Relaxed surfaces of Ni3Rh2Ga4CdPb (P4/nmm)

Miller indices refer to the conventional cell with roughly a = 4.3 Å, c = 17.5 Å. A slab's termination, or an adsorbate's site, needn't be the most stable one. Unless it was free, the lattice is the bulk crystal's, which may come from another functional.

A (001) slab (2 Cd, 8 Ga, 6 Ni, 2 Pb and 4 Rh atoms), relaxed in r2SCAN:
22
Lattice="4.2628 0 0 0 4.2628 0 0 0 29.4082" pbc="T T F"
Pb 3.197 3.197 6.971
Cd 1.066 1.066 7.489
Ni 3.197 1.066 9.121
Ni 1.066 3.197 9.121
Ga 3.197 3.197 10.278
Ga 1.066 1.066 10.382
Rh 3.197 1.066 11.906
Rh 1.066 3.197 11.906
Ga 3.197 3.197 13.338
Ga 1.066 1.066 13.368
Ni 3.197 1.066 14.704
Ni 1.066 3.197 14.704
Ga 3.197 3.197 16.041
Ga 1.066 1.066 16.07
Rh 3.197 1.066 17.503
Rh 1.066 3.197 17.503
Ga 3.197 3.197 19.026
Ga 1.066 1.066 19.13
Ni 3.197 1.066 20.288
Ni 1.066 3.197 20.288
Cd 3.197 3.197 21.919
Pb 1.066 1.066 22.437
